Relaxed structures from a DFT study of these cases:
- H in place of one Al atom in the top plane of the Al-terminated Al3Ta(110) surface; H sits at the side of the vacancy
- H in place of one Al atom 1.1 Å below the Al-terminated Al3Ta(110) surface; H sits at the side of the vacancy
- H in place of one Al atom 4.0 Å below the Al-terminated Al3Ta(110) surface; H sits at the side of the vacancy
- H in place of one Al atom 5.3 Å below the Al-terminated Al3Ta(110) surface; H sits at the side of the vacancy

They can include metastable forms, forms that only their symmetry keeps from distorting, and reference structures, such as a clean host or a free molecule. Many lattices were held, and may come from another functional. Learned potentials proposed many of the starting structures, and made any amorphous part.

A slab (41 Al, 1 H and 12 Ta atoms), relaxed in rev-vdW-DF2 with the first 18 atoms held:
54
Lattice="8.5481 0 0 -4.2741 8.1571 0 0 0 24.4" pbc="T T F"
Al 2.137 1.359 5.5
Al 6.411 1.359 5.5
Al -2.137 4.079 5.5
Al 2.137 4.079 5.5
Al -2.137 6.798 5.5
Al 2.137 6.798 5.5
Ta 0 0 6.859
Al 4.274 0 6.859
Al 0 2.719 6.859
Ta 4.274 2.719 6.859
Ta 0 5.438 6.859
Al 4.274 5.438 6.859
Al 2.137 1.359 8.219
Al 6.411 1.359 8.219
Al -2.137 4.079 8.219
Al 2.137 4.079 8.219
Al -2.137 6.798 8.219
Al 2.137 6.798 8.219
Al 0.003 0.001 9.582
Ta 0 2.721 9.603
Al 4.285 2.72 9.587
Al -0.011 5.437 9.592
Ta 4.275 5.438 9.602
Ta 0.001 8.156 9.609
Al 2.137 1.363 10.942
Al 6.414 1.362 10.931
Al 2.137 4.079 10.933
Al -2.135 6.796 10.944
Al 2.139 6.797 10.943
Al -2.135 4.078 11.005
Ta 0.003 0.004 12.289
Al -0.01 2.724 12.313
Ta 4.276 2.716 12.296
Ta 0 5.435 12.314
Al 4.28 5.434 12.306
Al 0.003 8.153 12.326
Al 2.158 1.352 13.635
Al 6.421 1.373 13.607
Al 2.146 4.073 13.62
Al -2.142 6.788 13.637
Al 2.133 6.8 13.639
Al 6.406 4.08 13.869
Ta 4.28 0.004 15.04
Ta 0.046 2.657 15.031
Ta 4.226 5.466 14.979
Al 4.304 2.748 15.203
Al -0.026 5.41 15.234
Al -4.255 8.128 15.172
Al 6.456 1.341 16.194
Al 2.143 1.311 16.272
Al 2.157 4.069 16.271
Al -2.197 6.689 16.271
Al 2.16 6.793 16.273
H -1.076 2.751 16.609

A slab (41 Al, 1 H and 12 Ta atoms), relaxed in rev-vdW-DF2 with the first 18 atoms held:
54
Lattice="8.5481 0 0 -4.2741 8.1571 0 0 0 24.4" pbc="T T F"
Al 2.137 1.359 5.5
Al 6.411 1.359 5.5
Al -2.137 4.079 5.5
Al 2.137 4.079 5.5
Al -2.137 6.798 5.5
Al 2.137 6.798 5.5
Ta 0 0 6.859
Al 4.274 0 6.859
Al 0 2.719 6.859
Ta 4.274 2.719 6.859
Ta 0 5.438 6.859
Al 4.274 5.438 6.859
Al 2.137 1.359 8.219
Al 6.411 1.359 8.219
Al -2.137 4.079 8.219
Al 2.137 4.079 8.219
Al -2.137 6.798 8.219
Al 2.137 6.798 8.219
Al 0.002 0.001 9.583
Ta 0.001 2.72 9.601
Al 4.285 2.72 9.586
Al -0.012 5.436 9.594
Ta 4.275 5.439 9.599
Ta 0.001 8.156 9.608
Al 2.139 1.359 10.94
Al 6.412 1.36 10.938
Al 2.136 4.079 10.937
Al -2.135 6.796 10.948
Al 2.135 6.796 10.942
Al -2.135 4.077 10.995
Ta 0.003 0.002 12.29
Al 0.006 2.719 12.315
Ta 4.277 2.715 12.294
Ta 0 5.433 12.323
Al 4.275 5.435 12.301
Al 0.004 8.152 12.329
Al 2.165 1.36 13.63
Al 6.415 1.374 13.622
Al 2.151 4.082 13.629
Al -2.137 6.788 13.644
Al 2.145 6.805 13.633
Al 6.387 4.078 13.802
Ta 0.051 2.704 15.005
Ta 4.249 5.496 14.975
Ta 0.005 8.148 15.047
Al 0.023 0.012 15.186
Al 4.36 2.761 15.227
Al -0.001 5.408 15.23
H -0.857 3.935 16.074
Al 2.16 1.353 16.261
Al 6.472 1.401 16.251
Al 2.223 4.082 16.269
Al -2.197 6.723 16.274
Al 2.152 6.805 16.265

A slab (41 Al, 1 H and 12 Ta atoms), relaxed in rev-vdW-DF2 with the first 18 atoms held:
54
Lattice="8.5481 0 0 -4.2741 8.1571 0 0 0 24.4" pbc="T T F"
Al 2.137 1.359 5.5
Al 6.411 1.359 5.5
Al -2.137 4.079 5.5
Al 2.137 4.079 5.5
Al -2.137 6.798 5.5
Al 2.137 6.798 5.5
Ta 0 0 6.859
Al 4.274 0 6.859
Al 0 2.719 6.859
Ta 4.274 2.719 6.859
Ta 0 5.438 6.859
Al 4.274 5.438 6.859
Al 2.137 1.359 8.219
Al 6.411 1.359 8.219
Al -2.137 4.079 8.219
Al 2.137 4.079 8.219
Al -2.137 6.798 8.219
Al 2.137 6.798 8.219
Al 0 0.001 9.579
Ta 4.274 0.001 9.611
Ta 0 2.722 9.609
Al 4.274 2.719 9.591
Al 0 5.439 9.588
Ta 4.274 5.435 9.609
Al 2.139 1.361 10.948
Al 6.41 1.361 10.947
Al -2.137 4.078 10.946
Al 2.137 4.078 10.945
Al -2.135 6.797 10.935
Al 2.136 6.797 10.936
Al 4.275 0.004 12.339
Al 0 2.705 12.336
Ta 4.275 2.723 12.318
Ta 0.001 5.436 12.31
Al 4.274 5.45 12.334
Ta 4.274 8.153 12.251
Al -2.136 4.08 13.642
Al 2.135 4.079 13.641
Al -2.168 6.81 13.622
Al 2.168 6.811 13.625
Al 2.093 1.354 13.657
Al 6.456 1.355 13.655
Ta 4.278 0.008 15.051
Ta 0.001 2.787 15.055
Ta 4.276 5.421 15.062
Al 0.001 5.462 15.229
Al 4.276 2.694 15.269
H 4.262 6.984 16.116
Al -2.226 6.835 16.227
Al 2.232 6.831 16.233
Al 6.557 1.349 16.262
Al 1.992 1.35 16.264
Al -2.136 4.095 16.29
Al 2.138 4.095 16.286

A slab (41 Al, 1 H and 12 Ta atoms), relaxed in rev-vdW-DF2 with the first 18 atoms held:
54
Lattice="8.5481 0 0 -4.2741 8.1571 0 0 0 24.4" pbc="T T F"
Al 2.137 1.359 5.5
Al 6.411 1.359 5.5
Al -2.137 4.079 5.5
Al 2.137 4.079 5.5
Al -2.137 6.798 5.5
Al 2.137 6.798 5.5
Ta 0 0 6.859
Al 4.274 0 6.859
Al 0 2.719 6.859
Ta 4.274 2.719 6.859
Ta 0 5.438 6.859
Al 4.274 5.438 6.859
Al 2.137 1.359 8.219
Al 6.411 1.359 8.219
Al -2.137 4.079 8.219
Al 2.137 4.079 8.219
Al -2.137 6.798 8.219
Al 2.137 6.798 8.219
Ta 4.274 0.002 9.601
Ta 0 2.711 9.604
Al 4.274 2.735 9.597
Al 0 5.434 9.587
Ta 4.274 5.44 9.567
Al 4.274 8.139 9.605
Al 2.134 1.357 10.937
Al 6.414 1.357 10.937
Al 2.196 4.093 10.946
Al 6.352 4.093 10.947
Al -2.177 6.774 10.942
Al 2.177 6.774 10.942
Al 0 2.716 12.313
Ta 4.274 2.689 12.291
Ta 0 5.437 12.288
Ta 4.274 8.117 12.318
Al -0.001 8.154 12.306
H 4.283 6.194 13.05
Al 2.133 1.367 13.627
Al 6.415 1.367 13.627
Al 2.186 4.104 13.586
Al 6.362 4.104 13.586
Al -2.128 6.801 13.605
Al 2.128 6.801 13.606
Ta 4.274 5.505 14.941
Ta 4.274 0.044 15.027
Ta 0 2.765 15.024
Al 4.274 2.779 15.128
Al 0 0.054 15.204
Al 0 5.476 15.192
Al -2.149 4.129 16.234
Al 2.149 4.129 16.234
Al -2.147 6.84 16.245
Al 2.147 6.84 16.246
Al 2.152 1.41 16.264
Al 6.396 1.409 16.264

A slab (41 Al, 1 H and 12 Ta atoms), relaxed in rev-vdW-DF2 with the first 18 atoms held:
54
Lattice="8.5481 0 0 -4.2741 8.1571 0 0 0 24.4" pbc="T T F"
Al 2.137 1.359 5.5
Al 6.411 1.359 5.5
Al -2.137 4.079 5.5
Al 2.137 4.079 5.5
Al -2.137 6.798 5.5
Al 2.137 6.798 5.5
Ta 0 0 6.859
Al 4.274 0 6.859
Al 0 2.719 6.859
Ta 4.274 2.719 6.859
Ta 0 5.438 6.859
Al 4.274 5.438 6.859
Al 2.137 1.359 8.219
Al 6.411 1.359 8.219
Al -2.137 4.079 8.219
Al 2.137 4.079 8.219
Al -2.137 6.798 8.219
Al 2.137 6.798 8.219
Al 0 0.004 9.566
Ta 4.274 0 9.588
Ta -0.001 2.717 9.595
Al 4.274 2.733 9.596
Al -0.001 5.429 9.585
Ta 4.274 5.455 9.646
Al 2.135 1.331 10.929
Al 6.412 1.331 10.929
Al -2.132 6.765 10.94
Al 2.13 6.765 10.939
Al 2.176 4.067 10.956
Al 6.371 4.067 10.956
H 4.261 6.134 11.581
Al -0.002 2.682 12.3
Ta 4.274 2.65 12.281
Ta -0.001 5.4 12.291
Al 0 8.115 12.303
Ta 4.273 8.074 12.257
Al 2.134 1.319 13.612
Al 6.412 1.319 13.612
Al 2.214 4.058 13.598
Al 6.332 4.058 13.598
Al -2.192 6.736 13.604
Al 2.191 6.735 13.605
Ta -0.001 2.677 15.006
Ta -0.001 8.122 15.011
Al 4.273 2.692 15.145
Ta 4.273 5.401 15.067
Al 4.273 8.101 15.146
Al -0.001 5.4 15.158
Al 2.136 1.319 16.25
Al 6.41 1.32 16.249
Al 2.135 4.036 16.255
Al 6.411 4.036 16.255
Al -2.14 6.762 16.261
Al 2.139 6.762 16.262

A slab (41 Al, 1 H and 12 Ta atoms), relaxed in rev-vdW-DF2 with the first 18 atoms held:
54
Lattice="8.5481 0 0 -4.2741 8.1571 0 0 0 24.4" pbc="T T F"
Al 2.137 1.359 5.5
Al 6.411 1.359 5.5
Al -2.137 4.079 5.5
Al 2.137 4.079 5.5
Al -2.137 6.798 5.5
Al 2.137 6.798 5.5
Ta 0 0 6.859
Al 4.274 0 6.859
Al 0 2.719 6.859
Ta 4.274 2.719 6.859
Ta 0 5.438 6.859
Al 4.274 5.438 6.859
Al 2.137 1.359 8.219
Al 6.411 1.359 8.219
Al -2.137 4.079 8.219
Al 2.137 4.079 8.219
Al -2.137 6.798 8.219
Al 2.137 6.798 8.219
Ta -0.033 2.683 9.565
Al 4.209 2.723 9.614
Al 0.031 5.38 9.618
Ta 4.278 5.438 9.582
Ta 0.009 8.128 9.597
Al 4.268 8.143 9.584
H 2.633 4.809 10.12
Al 6.411 1.319 10.923
Al 2.141 1.484 10.929
Al 6.405 4.061 10.927
Al -2.131 6.823 10.934
Al 2.129 6.667 10.952
Al 0.056 2.739 12.255
Ta 4.326 2.674 12.315
Ta -0.047 5.449 12.314
Al 4.259 5.386 12.282
Al -0.006 8.143 12.306
Ta 4.27 8.134 12.287
Al 2.143 4.062 13.408
Al 6.427 1.336 13.608
Al 2.146 1.355 13.605
Al 6.42 4.057 13.608
Al -2.149 6.78 13.614
Al 2.133 6.761 13.611
Ta 0.005 2.697 14.993
Ta 4.279 5.419 15.007
Ta 0.002 8.136 15.019
Al 4.287 2.697 15.188
Al -0.008 5.418 15.187
Al 4.276 8.138 15.174
Al 2.14 4.059 16.134
Al 2.133 1.342 16.245
Al 6.421 1.339 16.253
Al 6.417 4.054 16.253
Al -2.142 6.778 16.257
Al 2.145 6.775 16.251

A slab (41 Al, 1 H and 12 Ta atoms), relaxed in rev-vdW-DF2 with the first 18 atoms held:
54
Lattice="8.5481 0 0 -4.2741 8.1571 0 0 0 24.4" pbc="T T F"
Al 2.137 1.359 5.5
Al 6.411 1.359 5.5
Al -2.137 4.079 5.5
Al 2.137 4.079 5.5
Al -2.137 6.798 5.5
Al 2.137 6.798 5.5
Ta 0 0 6.859
Al 4.274 0 6.859
Al 0 2.719 6.859
Ta 4.274 2.719 6.859
Ta 0 5.438 6.859
Al 4.274 5.438 6.859
Al 2.137 1.359 8.219
Al 6.411 1.359 8.219
Al -2.137 4.079 8.219
Al 2.137 4.079 8.219
Al -2.137 6.798 8.219
Al 2.137 6.798 8.219
Al 0.004 0.004 9.58
Ta 4.276 0.001 9.59
Ta -0.014 2.724 9.603
Al 4.138 2.762 9.617
Al 0.013 5.44 9.564
Ta 4.305 5.461 9.558
Al 6.401 1.313 10.917
Al 2.14 1.442 10.935
H 0.862 4.081 10.906
Al 6.375 4.056 10.914
Al 2.15 6.675 10.911
Al -2.142 6.802 10.918
Al 4.191 5.359 12.24
Al -0.035 2.672 12.297
Ta 4.312 2.651 12.311
Ta -0.018 5.391 12.261
Al 0.004 8.11 12.288
Ta 4.277 8.115 12.287
Al 2.143 4.024 13.453
Al 2.145 1.331 13.596
Al 6.416 1.306 13.611
Al 6.404 4.043 13.598
Al 2.136 6.737 13.591
Al -2.15 6.753 13.594
Ta 0.006 2.679 14.993
Ta 4.278 5.401 14.979
Ta 0.003 8.117 15
Al 4.286 2.679 15.182
Al -0.002 5.399 15.167
Al 4.276 8.116 15.176
Al 2.139 1.32 16.236
Al 2.142 4.041 16.154
Al 6.418 4.039 16.241
Al -2.137 6.754 16.238
Al 2.145 6.754 16.233
Al 6.418 1.319 16.25
